Relaxed crystal structures

SrGa12O19 (P63mc), relaxed in HSE06:
{"group": "P6_3mc", "cell": {"a": 5.795, "c": 22.867}, "sites": [["Sr", "2b", "1/3", "2/3", -0.0012], ["Ga", "2a", 0, 0, 0.0095], ["Ga", "2a", 0, 0, 0.251], ["Ga", "2b", "1/3", "2/3", 0.2779], ["Ga", "2b", "1/3", "2/3", 0.4408], ["Ga", "2b", "1/3", "2/3", 0.5609], ["Ga", "2b", "1/3", "2/3", 0.7237], ["Ga", "6c", 0.1678, 0.8322, 0.8602], ["Ga", "6c", 0.1691, 0.8309, 0.142], ["O", "2a", 0, 0, 0.1007], ["O", "2a", 0, 0, 0.3982], ["O", "2b", "1/3", "2/3", 0.1955], ["O", "2b", "1/3", "2/3", 0.806], ["O", "6c", 0.1552, 0.8448, 0.698], ["O", "6c", 0.1559, 0.8441, 0.3025], ["O", "6c", 0.1818, 0.8182, 0.5016], ["O", "6c", 0.4956, 0.5044, 0.1011], ["O", "6c", 0.4957, 0.5043, 0.9009]]}

Ga3AlO6 (P2/c), relaxed in HSE06:
{"group": "P2/a", "cell": {"a": 12.135, "b": 6.005, "c": 5.764, "beta": 104.12}, "sites": [["Al", "4g", 0.0897, 0.3762, 0.6798], ["Ga", "4g", 0.0915, 0.8748, 0.6882], ["Ga", "4g", 0.841, 0.3788, 0.7947], ["Ga", "4g", 0.8402, 0.8705, 0.7955], ["O", "4g", 0.9125, 0.3835, 0.1131], ["O", "4g", 0.9145, 0.8657, 0.1134], ["O", "4g", 0.9258, 0.3826, 0.565], ["O", "4g", 0.9233, 0.8672, 0.5616], ["O", "4g", 0.252, 0.3755, 0.2611], ["O", "4g", 0.2453, 0.8752, 0.2559]]}

Ga4Sb2O9 (Pbam), relaxed in HSE06:
{"group": "Pbam", "cell": {"a": 8.048, "b": 8.152, "c": 5.881}, "sites": [["Sb", "4g", 0.1878, 0.176, 0], ["Ga", "4f", 0.5, 0, 0.2584], ["Ga", "4h", 0.348, 0.34, 0.5], ["O", "2b", 0, 0, 0.5], ["O", "8i", 0.36, 0.2042, 0.2414], ["O", "4h", 0.1282, 0.4032, 0.5], ["O", "4g", 0.1427, 0.4227, 0]]}

Ga4As2O9 (Pbam), relaxed in HSE06:
{"group": "Pbam", "cell": {"a": 7.935, "b": 8.113, "c": 5.772}, "sites": [["As", "4g", 0.1987, 0.1957, 0], ["Ga", "4f", 0.5, 0, 0.2546], ["Ga", "4h", 0.3474, 0.3413, 0.5], ["O", "2b", 0, 0, 0.5], ["O", "8i", 0.353, 0.2055, 0.2319], ["O", "4h", 0.124, 0.4002, 0.5], ["O", "4g", 0.1432, 0.4127, 0]]}

Ga4Al2O9 (C2/m), relaxed in HSE06:
{"group": "C2/m", "cell": {"a": 36.307, "b": 2.984, "c": 5.751, "beta": 104.12}, "sites": [["Al", "4i", 0.1116, 0, 0.6757], ["Al", "4i", 0.4476, 0, 0.6837], ["Ga", "4i", 0.7812, 0, 0.6885], ["Ga", "4i", 0.0301, 0, 0.7962], ["Ga", "4i", 0.3663, 0, 0.8047], ["Ga", "4i", 0.6943, 0, 0.7867], ["O", "4i", 0.0539, 0, 0.1162], ["O", "4i", 0.3899, 0, 0.1249], ["O", "4i", 0.7201, 0, 0.1024], ["O", "4i", 0.0574, 0, 0.5588], ["O", "4i", 0.3935, 0, 0.5664], ["O", "4i", 0.7239, 0, 0.5632], ["O", "4i", 0.1637, 0, 0.2513], ["O", "4i", 0.5, 0, 0.2588], ["O", "4i", 0.8358, 0, 0.2663]]}

Ga2SiO5 (Pnma), relaxed in r2SCAN:
{"group": "Pbnm", "cell": {"a": 7.703, "b": 7.882, "c": 5.926}, "sites": [["Ga", "4a", 0, 0, 0], ["Ga", "4c", 0.1356, 0.3482, 0.25], ["Si", "4c", 0.159, 0.3415, 0.75], ["O", "4c", 0.363, 0.4011, 0.75], ["O", "4c", 0.3535, 0.44, 0.25], ["O", "4c", 0.4577, 0.0067, 0.75], ["O", "8d", 0.1264, 0.2268, 0.5219]]}

Ga5O6(BO3) (Cmc21), relaxed in HSE06:
{"group": "Cmc2_1", "cell": {"a": 5.869, "b": 15.59, "c": 8.035}, "sites": [["Ga", "8b", 0.2494, 0.1134, 0], ["Ga", "4a", 0, 0.7452, 0.3053], ["Ga", "4a", 0, 0.5566, 0.3173], ["Ga", "4a", 0, 0.2956, 0.1641], ["B", "4a", 0, 0.0163, 0.2814], ["O", "8b", 0.2038, 0.0467, 0.2181], ["O", "8b", 0.2444, 0.3128, 0.2974], ["O", "4a", 0, 0.6518, 0.4569], ["O", "4a", 0, 0.1885, 0.0638], ["O", "4a", 0, 0.666, 0.1302], ["O", "4a", 0, 0.9577, 0.4071], ["O", "4a", 0, 0.4564, 0.4337]]}

Ga3AlO6 (P21/m), relaxed in r2SCAN:
{"group": "P2_1/m", "cell": {"a": 12.177, "b": 3.012, "c": 5.758, "beta": 103.64}, "sites": [["Ga", "2e", 0.09, 0.75, 0.6892], ["Ga", "2e", 0.5945, 0.25, 0.683], ["Al", "2e", 0.84, 0.75, 0.7926], ["Ga", "2e", 0.3398, 0.25, 0.7957], ["O", "2e", 0.9101, 0.75, 0.0986], ["O", "2e", 0.4135, 0.25, 0.1108], ["O", "2e", 0.9226, 0.75, 0.5707], ["O", "2e", 0.4226, 0.25, 0.563], ["O", "2e", 0.2396, 0.75, 0.2534], ["O", "2e", 0.7473, 0.25, 0.2582]]}
